Relaxed surfaces of Zr5N4Pt2 (P-3m1)

Miller indices refer to the conventional cell with roughly a = 3.2 Å, c = 16.6 Å. A slab's termination, or an adsorbate's site, needn't be the most stable one. Unless it was free, the lattice is the bulk crystal's, which may come from another functional.

A (0001) slab (4 N, 2 Pt and 5 Zr atoms), relaxed in r2SCAN:
11
Lattice="3.2876 0 0 -1.6438 2.8472 0 0 0 29.3249" pbc="T T F"
Pt 0 1.898 7.574
Zr 1.644 0.949 9.439
N 0 0 10.711
Zr 0 1.898 12.047
N 1.644 0.949 13.38
Zr 0 0 14.662
N 0 1.898 15.945
Zr 1.644 0.949 17.278
N 0 0 18.614
Zr 0 1.898 19.886
Pt 1.644 0.949 21.751

A (01-13) slab (20 N, 10 Pt and 25 Zr atoms), relaxed in r2SCAN with the first 19 atoms held:
55
Lattice="3.2876 0 0 -1.6438 18.4245 0 0 0 26.9633" pbc="T T F"
Zr 0 3.199 11.427
N 1.644 4.813 11.654
Pt 1.644 8.546 11.843
Zr 0 6.399 11.895
Zr 0 13.345 12.545
Pt 1.644 11.198 12.598
N 1.644 14.932 12.786
Zr 0 16.545 13.013
N 1.644 18.161 13.239
Zr 1.644 1.32 13.482
N 0 2.904 13.724
Zr 1.644 4.519 13.95
N 0 6.133 14.177
Zr 1.644 7.719 14.418
Pt 0 9.866 14.366
Pt 0 12.518 15.12
Zr 1.644 14.665 15.068
N 0 16.252 15.309
Zr 1.644 17.865 15.536
Zr 0 11.176 7.415
N 1.644 12.647 7.505
Zr 0 14.156 8.066
N 1.644 15.747 8.2
Pt 1.644 9.353 8.57
Zr 0 17.252 8.596
N 0 0.388 8.653
Zr 1.644 1.925 9.061
N 0 3.536 9.101
Pt 0 7.203 9.326
Zr 1.644 5.037 9.416
Zr 1.644 12.231 9.856
N 0 13.777 10.247
Pt 0 10.247 10.533
Zr 1.644 15.308 10.535
N 0 16.907 10.736
Zr 0 0.07 10.998
N 1.644 1.623 11.23
N 1.644 1.017 15.733
Zr 0 2.57 15.965
N 1.644 4.158 16.227
Zr 0 5.757 16.429
Pt 1.644 10.817 16.43
N 1.644 7.288 16.717
Zr 0 8.834 17.108
Zr 0 16.028 17.547
Pt 1.644 13.862 17.638
Zr 1.644 0.715 17.902
N 1.644 17.528 17.863
N 0 2.252 18.31
Zr 1.644 3.812 18.367
Pt 0 11.711 18.393
N 0 5.318 18.763
Zr 1.644 6.908 18.898
N 0 8.417 19.458
Zr 1.644 9.888 19.548

A (01-14) slab (20 N, 10 Pt and 25 Zr atoms), relaxed in r2SCAN with the first 11 atoms held:
55
Lattice="3.2876 0 0 0 19.905 0 0 0 24.7528" pbc="T T F"
Pt 0 10.218 12.17
N 0 0.027 12.337
Zr 1.644 15.068 12.259
N 0 16.672 12.297
Zr 1.644 18.301 12.317
Zr 1.644 1.629 12.376
N 0 3.231 12.416
Zr 1.644 4.862 12.435
N 0 6.491 12.456
Zr 1.644 8.095 12.494
Pt 0 12.945 12.583
Pt 0 6.781 7.487
Pt 0 9.628 7.62
Zr 1.644 11.725 7.643
N 0 13.377 7.656
N 0 16.639 7.671
N 0 19.825 7.729
N 0 3.142 7.767
Zr 1.644 15.027 7.815
Zr 1.644 1.537 7.922
Zr 1.644 4.697 7.875
Zr 1.644 18.244 7.862
Pt 1.644 8.545 9.631
Zr 0 13.351 9.986
N 1.644 14.98 9.97
Zr 0 16.613 10.024
N 1.644 18.26 10.012
N 1.644 1.578 10.102
Zr 0 3.195 10.119
N 1.644 4.829 10.09
Zr 0 6.492 10.12
Zr 0 19.891 10.075
Pt 1.644 11.227 10.174
Zr 0 0.063 14.634
Pt 1.644 11.936 14.579
Zr 0 16.671 14.633
N 1.644 1.68 14.651
Zr 0 3.272 14.678
N 1.644 4.903 14.741
Zr 0 6.55 14.729
N 1.644 18.334 14.662
N 1.644 8.183 14.783
Zr 0 9.812 14.767
Pt 1.644 14.618 15.121
Zr 1.644 1.721 16.831
Zr 1.644 4.919 16.891
Zr 1.644 8.136 16.938
Zr 1.644 18.466 16.878
N 0 0.116 16.986
N 0 3.338 17.024
N 0 6.524 17.082
N 0 9.786 17.097
Zr 1.644 11.438 17.11
Pt 0 13.535 17.133
Pt 0 16.382 17.266
